Relaxed structures: Cd3Fe on amorphous Al2O3

The learned potential PET-MAD made the oxide and the electrode by melting and quenching. DFT then relaxed the atoms toward forces of 0.1 eV/Å.

A periodic stack of oxide and electrode (Al58Cd47Fe16O87), relaxed in r2SCAN:
208
Lattice="10.5 0 0 0 10.5 0 0 0 28.5531" pbc="T T T"
Al 0.837 0.366 0.027
Al 2.278 6.163 0.013
O 8.712 2.341 0.254
O 0.645 6.624 0.406
O 6.271 6.644 0.497
O 8.684 8.252 0.458
Al 1.42 2.969 0.567
O 8.876 5.744 0.627
O 4.188 10.147 0.576
Al 8.268 10.067 0.582
Al 4.54 1.278 0.846
O 3.207 2.492 0.8
O 10.495 3.894 1.228
Al 4.974 5.705 1.202
O 1.624 9.378 1.173
Al 7.323 7.677 1.413
O 0.77 1.424 1.532
O 3.367 6.334 1.524
O 6.826 9.303 1.644
Al 10.316 5.579 1.775
Al 9.072 2.263 2.005
O 8.437 0.568 2.092
O 5.699 1.349 2.183
O 7.714 3.389 2.59
O 5.681 4.986 2.606
Al 6.806 0.018 2.903
Al 1.862 9.427 2.89
O 1.024 6.152 2.982
O 7.303 6.97 3.044
Al 2.708 6.453 3.133
Al 7.569 5.103 3.195
Al 0.835 1.213 3.316
Al 6.338 2.528 3.323
O 9.306 5.452 3.39
O 2.545 0.454 3.51
O 10.054 2.426 3.511
O 0.269 9.966 3.609
O 2.638 8.1 3.81
O 3.255 5.119 4.125
O 5.987 9.368 4.209
O 7.092 1.225 4.296
O 5.024 3.109 4.335
Al 5.079 4.905 4.282
Al 0.039 6.089 4.475
Al 6.537 7.687 4.454
O 6.958 4.725 4.848
O 5.183 6.617 4.897
Al 10.412 3.004 5.135
O 1.267 1.885 5.168
Al 2.508 0.682 5.29
O 0.345 7.646 5.288
Al 10.466 9.423 5.267
O 0.701 4.643 5.383
Al 2.492 4.825 5.739
Al 2.32 8.142 5.654
Al 5.238 9.974 5.749
O 4.165 0.918 5.852
O 7.47 7.748 5.948
O 1.634 9.762 5.929
Al 7.717 1.235 5.957
Al 4.802 2.601 6.023
O 8.909 2.7 6.008
O 9.065 10.187 6.013
O 4.097 8.688 6.208
Al 7.62 3.946 6.324
O 2.767 6.52 6.312
O 3.61 3.764 6.491
Al 4.507 6.984 6.527
O 6.481 2.588 6.608
O 6.662 10.387 6.716
Al 7.942 9.175 7.005
O 8.205 5.193 7.359
Al 7.336 6.688 7.5
O 5.61 6.41 7.692
O 7.953 8.092 8.377
Cd 10.063 5.172 9.16
Cd 1.932 6.992 9.281
Cd 0.03 9.144 9.465
Cd 4.769 5.206 9.627
Cd 8.639 0.88 9.752
Cd 4.156 8.676 10.032
Cd 6.605 2.969 10.123
Cd 2.204 4.092 10.14
Cd 7.122 8.698 10.624
Cd 10.438 2.721 11.187
Cd 8.972 6.369 11.521
Cd 5.141 0.488 11.558
Cd 6.276 5.701 12.149
Cd 3.567 6.469 12.101
Cd 0.366 0.072 12.249
Cd 0.895 7.698 12.231
Cd 2.621 2.186 12.693
Cd 8.368 3.901 13.035
Cd 5.5 3.023 13.108
Cd 1.048 4.828 13.064
Cd 3.139 9.367 13.088
Cd 8.691 8.729 13.195
Cd 7.686 1.165 13.535
Fe 10.305 2.195 13.859
Cd 3.597 4.608 14.449
Fe 2.354 7.063 14.485
Cd 5.158 7.366 14.517
Cd 4.866 0.549 14.618
Cd 7.859 6.379 14.636
Fe 0.838 8.985 14.634
Fe 9.78 0.084 14.704
Fe 1.553 0.707 14.711
Fe 10.469 6.74 14.674
Fe 9.987 4.3 15.135
Fe 1.462 2.969 15.236
Fe 1.37 5.365 15.852
Fe 9.504 8.375 15.862
Cd 3.13 9.237 16.032
Cd 7.389 10.057 15.972
Cd 5.136 2.911 16.221
Cd 9.342 1.945 16.387
Cd 7.633 4.205 16.451
Fe 1.061 7.583 16.504
Fe 2.647 1.492 16.564
Fe 9.848 5.944 16.824
Cd 3.647 6.426 16.881
Fe 2.726 3.82 17.073
Fe 0.474 3.794 17.214
Cd 0.531 10.226 17.159
Cd 7.39 7.229 17.301
Cd 5.044 0.16 17.622
Fe 1.351 2.11 18.127
Cd 5.5 4.849 18.403
Cd 1.448 5.693 18.728
Cd 9.863 7.924 18.715
Cd 3.811 2.444 19.043
Cd 9.051 4.428 19.034
Cd 2.457 8.493 18.957
Cd 7.526 9.763 19.023
Cd 5.195 7.804 19.128
Cd 9.546 1.419 19.345
Cd 6.673 2.027 19.639
Cd 1.849 0.448 20.14
Al 6.389 5.304 20.959
O 2.019 5.877 21.171
O 9.667 7.324 21.239
O 7.928 4.519 21.362
O 4.887 4.443 21.654
O 6.668 6.834 21.805
O 6.204 1.845 21.939
Al 0.63 6.662 21.938
Al 3.419 5.365 22.11
O 7.212 9.173 22.086
Al 8.259 7.74 22.196
Al 6.624 0.251 22.624
Al 8.987 4.308 22.673
Al 5.625 8.085 22.721
Al 5.497 3.182 22.857
O 10.498 5.167 22.909
O 4.013 6.945 22.86
O 5.011 9.83 23.041
O 1.224 7.688 23.271
O 2.735 4.325 23.486
O 8.863 3.234 23.922
O 8.912 7.457 23.91
O 7.47 0.655 24.032
O 4.511 2.117 23.995
O 5.968 4.394 24.029
Al 1.129 4.744 24.242
Al 2.751 7.179 24.198
Al 4.217 0.276 24.262
O 6.294 7.545 24.283
Al 2.86 2.733 24.639
O 2.542 0.805 24.662
Al 8.166 1.973 24.822
Al 5.684 5.919 24.76
Al 0.021 7.542 24.801
O 1.169 3.181 25.043
O 1.339 6.251 25.149
O 3.092 8.716 25.164
O 4.065 6.346 25.39
Al 7.812 7.544 25.388
O 0.251 9.302 25.372
Al 1.872 9.962 25.604
O 5.112 0.361 25.804
O 9.532 1.333 25.81
Al 5.238 2.124 26.003
O 7.872 9.253 26.011
O 6.966 2.397 26.073
O 6.873 6.116 26.141
O 3.736 3.066 26.186
Al 9.41 10.117 26.283
Al 0.09 2.687 26.362
O 9.458 7.207 26.374
Al 4.084 7.768 26.39
Al 6.337 9.89 26.699
O 9.837 4.12 26.896
O 5.463 8.47 27.024
O 1.999 10.129 27.341
O 1.004 1.986 27.691
Al 6.44 5.492 27.682
O 2.995 7.579 27.781
Al 7.146 2.246 27.889
Al 3.764 3.505 27.92
O 7.136 0.379 27.953
O 5.272 2.213 27.982
O 9.778 10.249 28.035
O 7.253 4.06 28.093
Al 9.629 7.05 28.115
O 4.769 4.954 28.162
O 2.226 4.445 28.255
Al 9.03 4.08 28.403
Al 2.924 9.209 28.538

A periodic stack of oxide and electrode (Al58Cd47Fe16O87), relaxed in r2SCAN:
208
Lattice="10.5 0 0 0 10.5 0 0 0 28.2077" pbc="T T T"
O 9.569 1.118 0.045
O 1.966 1.869 0.342
O 6.811 2.698 0.29
O 6.453 7.769 0.556
Al 7.906 1.392 0.818
O 1.817 9.887 0.828
Al 1.756 8.043 0.951
Al 10.447 10.081 0.993
O 4.745 3.783 1.103
O 3.683 8.066 1.13
O 10.344 3.337 1.221
Al 6.521 4.397 1.155
Al 1.014 4.848 1.358
O 0.063 8.428 1.749
Al 2.029 0.906 1.786
O 1.766 6.508 1.875
O 9.938 5.536 2.045
O 6.09 5.813 2.279
Al 6.777 7.422 2.329
O 8.2 0.918 2.43
Al 9.262 3.966 2.439
O 0.42 0.652 2.493
Al 3.735 3.457 2.517
O 7.525 3.938 2.527
O 2.201 4.25 2.569
Al 10.11 7.101 2.805
O 3.298 1.687 2.855
Al 3.983 8.184 2.87
O 5.702 8.597 3.134
O 8.354 7.5 3.155
Al 9.544 1.206 3.473
Al 2.147 5.752 3.63
O 3.237 9.567 3.741
Al 6.416 4.773 3.847
O 9.598 2.962 3.854
O 4.676 4.044 3.916
O 3.619 6.798 3.939
Al 3.798 0.727 4.248
O 0.715 6.687 4.176
O 5.548 0.628 4.653
Al 5.962 9.388 4.745
O 8.76 5.438 4.839
O 6.378 6.384 4.806
Al 8.083 7.071 4.96
O 9.418 0.463 5.072
O 6.992 3.485 5.051
O 2.144 4.483 5.088
Al 8.752 3.788 5.222
Al 4.753 6.773 5.417
O 7.456 8.876 5.389
Al 3.825 4.117 5.593
Al 2.973 9.169 5.591
Al 6.182 2.053 5.704
O 4.679 8.548 5.717
O 2.97 0.448 5.811
Al 0.594 7 5.935
O 9.527 7.805 5.871
Al 9.015 9.465 6.027
O 4.512 2.548 6.14
O 1.819 8.167 6.246
O 9.859 3.052 6.441
Al 1.009 3.984 6.448
O 4.338 5.5 6.444
Al 9.166 1.397 6.677
O 7.428 1.546 6.771
O 0.532 5.578 6.962
Al 3.289 1.629 7.175
O 2.087 2.886 7.233
O 9.49 10.359 7.469
Cd 6.233 9.344 8.802
Cd 10.446 5.955 9.143
Cd 7.761 7.067 9.092
Cd 4.339 0.832 9.498
Cd 7.177 1.861 9.469
Cd 9.688 9.849 9.655
Cd 2.163 2.844 9.875
Cd 2.869 6.052 9.929
Cd 5.079 4.044 10.045
Cd 7.985 4.537 10.548
Cd 9.942 2.198 10.645
Cd 1.01 8.004 11.125
Cd 6.197 6.573 11.667
Cd 5.748 9.786 11.787
Cd 8.436 8.33 11.98
Cd 3.941 1.607 12.301
Cd 10.449 5.411 12.261
Cd 3.827 7.74 12.427
Cd 3.105 4.876 12.677
Cd 9.919 0.151 12.981
Cd 5.919 3.651 13.001
Cd 1.292 2.606 13.059
Cd 8.758 3.194 13.071
Fe 1.594 6.934 13.598
Cd 2.007 9.583 13.783
Cd 6.753 1.106 13.886
Cd 8.06 6.157 13.923
Fe 10.201 7.885 14.002
Fe 3.704 3.255 14.677
Cd 5.244 5.732 14.689
Cd 8.053 9.317 14.927
Cd 4.035 0.637 15.115
Fe 3.241 7.576 15.155
Cd 10.427 4.649 15.337
Fe 2.597 5.383 15.334
Fe 7.452 3.969 15.386
Cd 9.178 1.815 15.613
Fe 1.104 7.017 15.812
Cd 1.599 2.223 15.931
Fe 5.627 2.919 15.855
Fe 9.296 7.236 16.054
Cd 0.383 9.684 16.213
Fe 3.761 4.049 16.749
Fe 8.261 5.427 16.687
Cd 6.637 0.516 16.798
Cd 6.634 7.435 16.761
Fe 3.955 6.383 16.934
Cd 4.539 9.124 17.074
Fe 5.819 4.87 17.203
Fe 2.275 7.949 17.356
Fe 1.923 5.664 17.512
Fe 0.03 7.193 17.847
Cd 7.645 3.038 17.938
Cd 8.695 9.226 18.115
Cd 2.441 0.185 18.221
Cd 4.737 2.104 18.303
Cd 10.03 1.454 18.445
Cd 2 3.139 18.629
Cd 10.082 4.642 18.587
Cd 4.176 5.192 19.302
Cd 7.119 5.777 19.317
Cd 1.317 8.441 19.735
Cd 9.351 7.108 20.268
Al 2.998 0.824 21.023
O 4.341 2.134 21.129
O 7.318 8.908 21.177
O 7.23 1.286 21.306
O 1.791 10.037 21.3
O 9.71 3.676 21.518
O 4.287 4.786 21.544
O 9.644 0.934 21.642
O 1.945 2.251 21.698
Al 8.602 2.374 21.817
Al 8.23 10.22 21.801
Al 5.583 1.189 21.934
O 4.404 10.31 21.871
Al 3.379 3.358 22.042
Al 7.089 7.375 22
Al 0.39 10.365 22.235
Al 0.72 3.416 22.315
O 5.205 7.446 22.277
O 9.759 9.043 22.485
O 1.948 4.639 22.669
O 6.868 5.472 22.695
Al 5.133 5.731 22.687
Al 4.38 8.884 22.886
O 8.082 2.818 23.503
O 5.788 1.691 23.583
O 7.928 10.399 23.565
O 7.654 7.716 23.716
Al 7.841 4.563 23.844
O 3.666 3.185 23.858
O 0.765 0.229 23.962
O 2.917 8.835 23.981
O 0.364 3.002 24.058
Al 8.942 8.916 24.092
Al 2.877 4.736 24.156
O 4.406 5.661 24.351
O 5.293 9.2 24.397
Al 7.414 1.354 24.462
O 9.269 5.193 24.698
Al 1.415 9.302 24.782
Al 4.77 2.226 24.95
Al 0.104 1.522 24.97
Al 6.633 8.289 25.035
O 10.459 8.354 25.078
Al 0.178 4.324 25.216
O 6.959 4.614 25.412
O 1.75 5.189 25.438
Al 3.857 9.648 25.422
O 3.694 0.939 25.51
O 8.993 1.094 25.55
O 7.977 9.11 25.834
O 6.266 1.356 25.903
Al 5.323 5.332 25.921
O 6.218 7.004 26.203
O 4.729 3.6 26.344
O 2.224 9.723 26.294
O 1.103 1.811 26.359
Al 8.442 4.881 26.466
O 9.831 3.764 26.705
Al 10.296 7.828 26.782
O 4.859 9.217 26.916
Al 8.703 10.432 26.907
Al 2.571 0.944 27.034
O 9.015 6.628 26.98
Al 2.288 5.79 27.077
O 4.029 6.254 27.129
Al 5.728 0.26 27.191
Al 7.391 6.946 27.549
O 1.351 7.28 27.494
O 9.875 9.29 27.637
O 4.399 1.174 27.945
Al 0.396 2.663 27.874
Al 5.099 2.78 27.89
O 7.239 5.21 27.931
Al 4.759 7.748 27.941
O 7.258 0.062 28.015
O 1.603 4.497 27.969

A periodic stack of oxide and electrode (Al58Cd47Fe16O87), relaxed in r2SCAN:
208
Lattice="10.5 0 0 0 10.5 0 0 0 28.3974" pbc="T T T"
O 8.778 8.303 0.15
O 1.039 0.615 0.346
O 6.513 10.46 0.368
O 6.179 7.325 0.48
O 8.698 1.809 0.551
Al 6.901 5.754 0.604
Al 7.087 8.788 0.707
Al 9.877 7.052 0.777
Al 10.224 1.335 1.244
Al 3.85 5.914 1.246
Al 2.546 1.27 1.314
O 5.403 4.889 1.334
Al 2.398 8.607 1.498
O 8.447 6.18 1.588
O 0.887 7.551 1.731
Al 7.52 0.82 1.763
O 3.525 2.621 2.006
O 6.426 2.088 2.233
O 3.658 7.504 2.218
Al 5.204 3.275 2.285
O 2.587 5.095 2.301
O 2.71 10.213 2.272
O 1.019 1.978 2.418
O 7.355 9.48 2.383
O 9.294 0.695 2.646
Al 1.469 6.3 2.962
O 10.422 5.564 3.341
Al 8.674 5.88 3.261
Al 2.798 3.467 3.425
Al 0.053 1.196 3.762
O 4.551 4.001 3.82
Al 2.734 0.091 4.011
O 8.285 4.311 3.961
Al 7.263 8.802 3.975
Al 4.003 7.641 4.065
O 8.451 7.379 4.189
O 2.122 7.251 4.295
O 5.859 7.762 4.258
O 3.111 1.754 4.455
O 1.024 10.413 4.549
Al 10.286 4.257 4.556
O 1.627 4.159 4.667
O 3.766 9.353 4.701
O 10.153 2.488 4.834
O 7.299 10.035 5.314
Al 4.769 4.658 5.418
O 4.254 6.37 5.42
O 5.834 2.203 5.694
Al 7.841 4.176 5.694
Al 4.131 1.964 5.933
O 9.349 5.258 5.935
Al 5.891 6.999 5.95
Al 9.025 7.027 5.875
O 6.397 5.175 5.953
Al 1.623 7.287 6.005
O 10.447 8.022 6.016
Al 0.605 9.7 6.188
Al 7.125 1.235 6.304
O 3.67 3.659 6.411
O 8.277 2.63 6.53
Al 1.958 4.209 6.475
Al 3.811 9.478 6.527
Al 10.034 2.129 6.624
O 7.544 7.581 6.667
O 2.151 8.859 6.712
O 10.137 0.431 6.835
O 1.716 5.86 6.894
O 5.252 8.503 6.884
Al 6.897 9.231 6.925
O 3.805 0.627 6.968
O 0.791 3.155 7.206
O 7.063 0.228 7.749
Cd 1.857 6.434 9.34
Cd 3.996 4.399 9.366
Cd 1.265 3.334 9.593
Cd 3.396 1.191 9.732
Cd 7.956 0.027 9.94
Cd 10.033 8.298 9.898
Cd 5.005 7.016 10.011
Cd 6.775 4.509 10.418
Cd 0.58 0.484 10.485
Cd 9.103 2.691 10.587
Cd 10.009 5.484 10.805
Cd 7.773 6.978 11.622
Cd 3.464 9.309 11.554
Cd 5.732 0.697 11.863
Cd 4.255 3.28 11.979
Cd 3.391 6.513 12.461
Cd 1.507 4.4 12.577
Cd 8.54 9.419 12.82
Cd 0.426 7.531 12.948
Cd 7.518 2.908 12.953
Cd 5.769 8.239 13.182
Cd 10.377 2.142 13.294
Cd 1.369 10.276 13.282
Cd 6.037 5.277 13.418
Cd 9.277 5.195 13.707
Fe 4.04 0.392 14.015
Fe 2.728 2.087 14.025
Fe 3.166 8.554 14.267
Fe 5.106 2.643 14.358
Fe 3.457 4.461 14.389
Cd 6.934 0.666 14.528
Fe 2.106 6.469 14.828
Fe 4.367 6.571 14.998
Cd 9.701 10.327 15.335
Fe 1.128 8.497 15.35
Cd 0.955 4.014 15.51
Cd 9.061 7.518 15.611
Fe 1.514 1.26 15.654
Fe 5.206 4.395 15.82
Cd 5.397 9.001 15.835
Fe 2.898 10.159 15.822
Cd 9.029 2.498 16.049
Fe 3.357 2.857 16.03
Fe 4.717 1.099 16.12
Cd 7.723 5.063 16.151
Fe 6.28 2.619 16.515
Fe 3.212 5.284 16.539
Fe 2.994 7.794 16.468
Cd 7.443 0.023 17.246
Cd 0.746 6.557 17.273
Cd 5.559 6.684 17.383
Cd 0.883 9.553 17.71
Cd 2.687 1.239 18.119
Cd 1.835 3.892 18.375
Cd 4.797 3.95 18.404
Cd 4.075 9.262 18.44
Cd 8.472 8.148 18.538
Cd 7.8 2.828 18.739
Cd 5.423 1.213 18.841
Cd 10.459 1.685 18.917
Cd 3.206 6.495 19.083
Cd 9.865 4.815 19.299
Cd 7.146 5.668 19.437
Al 8.868 9.549 21.003
O 0.102 8.708 21.233
O 9.879 0.53 21.312
Al 8.548 1.814 21.414
O 3.242 6.531 21.437
O 7.518 0.233 21.506
O 2.792 9.708 21.62
O 4.978 1.122 21.753
O 7.228 3.06 21.785
O 4.056 3.694 21.811
O 6.984 5.738 21.771
O 5.454 8.563 21.825
O 1.674 1.505 21.861
Al 0.933 10.197 21.859
O 9.762 5.725 22.013
Al 3.64 8.165 21.999
Al 3.278 0.87 22.147
Al 5.514 2.841 22.146
O 9.602 3.088 22.196
Al 9.952 7.449 22.231
O 8.317 8.228 22.196
Al 8.305 4.561 22.266
Al 6.762 7.372 22.29
Al 6.022 10.246 22.253
Al 3.136 5.028 22.44
Al 0.779 2.813 22.679
O 1.452 4.471 22.928
O 1.026 9.847 23.634
O 0.414 7.204 23.73
O 3.37 7.888 23.732
Al 0.029 5.43 23.753
O 3.322 0.975 23.928
O 5.637 2.717 23.932
O 8.529 5.058 24.039
O 6.341 7.247 24.029
O 5.825 10.305 24
O 3.966 5.264 24.053
O 0.748 2.2 24.347
Al 1.704 8.26 24.525
Al 4.633 6.838 24.63
Al 1.755 0.582 24.706
Al 4.872 1.283 24.777
Al 4.96 4.027 24.937
Al 7.386 6.07 24.968
O 0.304 4.92 25.505
O 5.945 5.299 25.596
Al 5.871 9.341 25.55
O 2.296 9.523 25.749
O 4.107 2.759 25.813
Al 0.538 3.067 25.904
O 2.061 6.98 25.906
O 4.713 7.982 26.031
O 8.608 6.674 26.138
O 7.394 9.111 26.25
O 5.083 0.279 26.263
O 1.584 1.334 26.397
O 9.468 3.256 26.735
Al 8.873 8.433 26.722
O 10.372 9.271 26.665
Al 9.369 5.147 26.807
Al 3.174 7.921 26.93
Al 2.932 2.378 26.999
Al 1.645 5.617 26.997
O 1.866 3.792 27.071
Al 1.307 10.082 27.217
O 6.431 2.414 27.433
Al 8.016 2.931 27.742
Al 5.486 1.034 27.793
O 7.891 4.734 27.926
O 0.071 5.947 27.941
O 3.102 6.293 28.06
O 2.492 8.969 28.197
O 3.691 1.39 28.256

A periodic stack of oxide and electrode (Al58Cd47Fe16O87), relaxed in r2SCAN:
208
Lattice="10.5 0 0 0 10.5 0 0 0 28.0341" pbc="T T T"
O 7.953 0.148 0.218
O 7.738 2.759 0.371
Al 4.635 4.906 0.508
Al 7.399 6.813 0.631
O 5.04 3.145 0.732
O 5.628 6.301 0.749
O 2.908 5.086 0.962
O 3.495 8.261 0.99
O 4.297 0.495 1.148
Al 1.867 7.387 1.234
O 0.429 6.146 1.326
Al 2.678 9.963 1.316
Al 0.441 1.898 1.372
O 6.713 8.343 1.609
Al 6.62 2.958 1.679
Al 8.207 0.464 1.89
O 1.271 3.321 1.859
Al 5.023 7.772 1.924
O 1.829 0.929 1.979
O 1.25 8.931 2.009
O 8.217 6.544 2.219
O 9.529 1.587 2.393
O 6.679 1.256 2.465
Al 1.844 4.926 2.485
O 9 9.531 2.503
Al 5.079 0.507 2.803
O 6.458 4.25 2.782
Al 9.819 6.102 2.755
O 2.373 6.655 2.858
Al 7.951 8.187 2.916
O 4.799 9.278 3.041
Al 2.386 2.302 3.112
O 3.009 3.971 3.506
Al 0.158 9.047 3.452
O 5.023 6.786 3.561
O 3.937 1.53 3.696
O 0.333 5.008 3.676
O 9.706 7.561 3.834
Al 9.965 1.455 4.09
Al 6.271 5.432 4.05
O 1.114 2.001 4.352
Al 3.097 7.125 4.393
O 7.269 8.398 4.556
Al 5.543 8.849 4.619
O 10.164 10.295 4.643
O 1.576 8.37 4.886
O 5.689 0.143 4.99
O 8.571 1.991 5.041
O 7.715 5.861 4.957
Al 3.601 4.322 5.133
O 5.303 4.683 5.395
Al 0.747 5.07 5.396
O 2.498 5.705 5.429
Al 8.702 7.215 5.405
Al 4.258 1.453 5.501
O 4.066 8.302 5.479
Al 7.026 1.147 5.742
O 3.136 2.877 5.993
O 2.836 0.477 6.094
Al 1.541 2.004 6.129
O 10.29 6.31 6.124
Al 2.696 9.251 6.096
O 5.732 2.237 6.218
O 0.427 3.591 6.279
Al 9.489 10.302 6.353
Al 0.597 7.813 6.453
O 9.489 8.549 6.467
Al 9.354 2.764 6.572
O 10.468 1.256 6.827
Al 6.244 3.874 6.8
O 7.907 0.24 6.891
O 7.936 3.534 7.133
O 1.8 8.574 7.428
Cd 7.01 5.837 8.881
Cd 4.568 4.413 8.982
Cd 7.641 0.046 9.448
Cd 2.707 2.234 9.559
Cd 2.272 9.526 9.609
Cd 4.461 7.355 9.734
Cd 8.776 7.985 9.741
Cd 0.162 0.893 10.184
Cd 5.739 2.119 10.356
Cd 0.794 7.002 10.745
Cd 8.856 5.186 10.931
Cd 3.12 5.285 11.325
Cd 4.808 9.722 11.282
Cd 0.863 3.452 11.607
Cd 8.674 2.074 12.03
Cd 6.228 4.432 12.272
Cd 2.908 1.06 12.527
Cd 2.277 8.67 12.66
Cd 7.099 9.078 12.841
Cd 9.416 7.346 12.946
Cd 5.878 1.407 13.184
Cd 4.669 7.029 13.226
Cd 10.208 10.178 13.157
Cd 3.254 3.647 13.742
Cd 9.454 4.448 13.715
Cd 1.56 6.072 13.913
Fe 4.599 9.7 14.186
Cd 0.718 2.075 14.346
Cd 7.089 6.307 14.525
Cd 8.225 1.138 14.837
Fe 2.168 10.281 14.833
Fe 0.655 8.363 14.942
Fe 3.844 1.414 15.053
Fe 8.714 8.762 15.119
Cd 5.83 3.423 15.261
Fe 2.981 8.118 15.263
Fe 9.707 6.568 15.534
Fe 6.702 9.371 15.457
Cd 3.866 5.603 15.85
Fe 5.161 7.997 15.844
Fe 10.425 10.405 15.875
Fe 5.734 0.717 15.969
Cd 0.761 4.316 16.142
Fe 3.911 9.896 16.314
Cd 8.236 4.554 16.506
Fe 1.387 6.869 16.562
Fe 1.686 9.182 16.784
Fe 10.063 8.335 16.916
Cd 1.904 1.468 16.954
Cd 7.538 7.345 17.248
Cd 9.702 2.206 17.291
Cd 8.195 10.247 17.507
Cd 4.196 2.749 17.612
Fe 5.695 9.354 17.727
Cd 6.97 2.406 17.86
Cd 5.691 5.23 18.111
Cd 3.513 7.649 18.059
Cd 10.169 6.1 18.344
Cd 2.476 4.948 18.496
Cd 0.249 10.19 18.718
Cd 3.46 10.411 18.944
Cd 6.492 0.191 19.835
Cd 5.911 7.707 19.787
O 9.326 5.91 20.434
O 10.389 0.448 20.991
O 2.771 0.316 21.205
Al 10.07 7.202 21.381
O 7.626 1.615 21.508
Al 8.863 4.655 21.541
O 1.098 8.179 21.497
Al 1.223 9.981 21.507
Al 9.341 1.536 21.8
O 9.985 3.269 21.772
O 7.173 4.319 21.853
O 4.779 2.81 21.957
Al 3.38 1.682 22.063
Al 6.517 2.728 22.248
O 6.111 7.197 22.244
O 8.899 8.153 22.192
O 0.658 5.862 22.323
O 2.407 3.164 22.409
Al 0.914 4.048 22.542
Al 1.97 7.11 22.744
O 3.248 5.785 22.803
O 3.441 8.233 22.929
Al 3.943 4.134 22.954
Al 7.387 8.351 22.982
Al 7.047 5.769 23.11
O 8.82 5.491 23.178
Al 4.618 6.894 23.313
O 1.375 10.213 23.313
O 6.854 9.869 23.509
O 3.874 0.83 23.63
O 9.317 1.011 23.573
O 5.476 5.078 23.578
Al 3.067 9.754 23.7
O 6.456 2.082 24
Al 7.629 0.721 24.188
O 0.545 4.285 24.241
Al 10.267 5.943 24.186
Al 0.242 0.432 24.447
O 7.279 7.209 24.369
O 1.035 7.297 24.389
Al 4.816 1.852 24.749
O 4.107 3.456 24.658
O 4.722 6.807 25.146
O 0.889 1.828 25.373
Al 4.934 4.98 25.408
O 2.979 9.155 25.364
Al 0.143 3.425 25.698
O 9.588 5.838 25.812
Al 1.371 8.352 25.844
O 7.892 0.487 25.925
Al 6.333 7.301 25.864
O 0.448 9.903 25.876
O 8.928 3.173 26.116
O 6.578 5.285 26.131
O 4.632 1.081 26.372
Al 8.231 4.805 26.508
O 5.617 9.078 26.493
Al 4.032 9.821 26.614
Al 1.282 0.882 26.874
O 3.974 4.693 26.879
O 0.819 4.432 27.036
Al 7.266 9.615 27.03
O 7.58 7.838 27.124
Al 8.524 1.683 27.268
O 1.158 7.378 27.338
O 2.521 2.328 27.535
Al 10.409 5.997 27.525
Al 2.419 4.095 27.588
O 2.499 10.236 27.557
O 10.358 1.454 27.81
Al 4.157 1.798 27.987
O 8.655 5.592 28.022
